HfZr5Au2N2 (I4/mmm)

This crystal was built from Hf3AuN (Pm-3m; itself a constructed crystal) by replacing 83.3% of the Hf by Zr in an ordered pattern.

Method
Our DFT code relaxed the cell in r2SCAN, with our DFT code's soft PAW datasets, plane waves to 500 eV, Gaussian smearing of 0.1 eV. A copy was also relaxed with the hybrid HSE06 (our DFT code), PBEsol (our DFT code) and the machine-learned potential PET-OMat-S.

Computing times, on virtual CPUs of a shared AMD EPYC server
Method | k-points | One run
r2SCAN (our DFT code) | 7×7×7 | 50 s on 1 CPU
PBEsol (our DFT code) | 7×7×7 | 39 s on 1 CPU
MS2 (VASP) | 7×7×7 | not given
MS-PBEl (VASP) | 7×7×7 | not given
HSE06 (our DFT code) | 7×7×7 | 93 s on 12 CPUs
PET-OMat-S | n/a | under 1 s on 1 CPU
One run is the wall time to compute the 10-atom cell from scratch, at fixed geometry with those k-points, plus any analysis of its bands, orbitals and charges, which differs between methods.

A machine-learned potential finds that this structure, once disturbed, distorts and gains at least 12 meV per atom. HSE06 tends to make a metal's bands too wide and its moments too large, so a GGA is often nearer to measurement. The density of states is a broadened average over interpolated bands, and can be 20% or more from the value at the Fermi level itself.

Structure
The crystal is tetragonal (I4/mmm). Its primitive cell in extended XYZ format, in Å:
10
Lattice="0 -6.2669 -0.0199 4.4454 3.1235 -3.1235 0 0.0199 6.2669" pbc="T T T"
N 2.223 -3.156 0.012
N 2.223 0.032 3.111
Zr 2.223 -1.572 -1.572
Zr 2.223 1.562 -1.562
Zr 2.223 -1.562 1.562
Zr 0 0.01 3.133
Zr 0 -3.133 -0.01
Hf 2.223 1.572 1.572
Au 0 0 0
Au 0 -3.124 3.124

Properties
Property | r2SCAN | HSE06 | PBEsol | PET-OMat-S
Formation energy (eV/atom) | −1.071 | −1.039 | −1.070 | −1.013
Volume per atom (Å³) | 17.46 | 17.34 | 17.06 | 17.60
Bulk modulus (GPa) | 172 | 175 | 176 | 161
Density of states within 0.4 eV of E_F (states/eV per atom) | 0.61 | 0.45 | 0.67 | n/a
Shear modulus (GPa) | 84 | 96 | 81 | 67
Debye temperature from elasticity (K) | 370 | 394 | 363 | 332

It has no band gap in r2SCAN, and the states at the Fermi level are mainly Zr d. It has none in HSE06 either.

Stability
At 0 K, PBEsol finds it unstable, with imaginary vibration at the zone centre (down to 47i cm⁻¹).